Relaxed surfaces of BaHfN2 (P4/nmm)

Miller indices refer to the conventional cell with roughly a = 4.1 Å, c = 8.3 Å. A slab's termination, or an adsorbate's site, needn't be the most stable one. Unless it was free, the lattice is the bulk crystal's, which may come from another functional.

A (001) slab (4 Ba, 4 Hf and 8 N atoms), relaxed in r2SCAN+rVV10:
16
Lattice="4.1226 0 0 0 4.1226 0 0 0 29.9533" pbc="T T F"
Ba 1.031 1.031 7.839
N 3.092 3.092 8.125
Hf 3.092 3.092 10.087
N 3.092 1.031 10.806
N 1.031 3.092 10.806
Hf 1.031 1.031 11.52
N 1.031 1.031 13.494
Ba 3.092 3.092 13.708
Ba 1.031 1.031 16.245
N 3.092 3.092 16.46
Hf 3.092 3.092 18.434
N 3.092 1.031 19.147
N 1.031 3.092 19.147
Hf 1.031 1.031 19.866
N 1.031 1.031 21.828
Ba 3.092 3.092 22.115

A (001) slab (6 Ba, 6 Hf and 12 N atoms), relaxed in r2SCAN+rVV10 with the first 8 atoms held:
24
Lattice="4.1226 0 0 0 4.1226 0 0 0 38.2961" pbc="T T F"
Ba 1.031 1.031 16.243
N 3.092 3.092 16.46
Hf 3.092 3.092 18.434
N 3.092 1.031 19.148
N 1.031 3.092 19.148
Hf 1.031 1.031 19.862
N 1.031 1.031 21.836
Ba 3.092 3.092 22.053
Ba 1.031 1.031 7.839
N 3.092 3.092 8.125
Hf 3.092 3.092 10.087
N 3.092 1.031 10.806
N 1.031 3.092 10.806
Hf 1.031 1.031 11.52
N 1.031 1.031 13.494
Ba 3.092 3.092 13.708
Ba 1.031 1.031 24.588
N 3.092 3.092 24.802
Hf 3.092 3.092 26.776
N 3.092 1.031 27.49
N 1.031 3.092 27.49
Hf 1.031 1.031 28.209
N 1.031 1.031 30.171
Ba 3.092 3.092 30.458
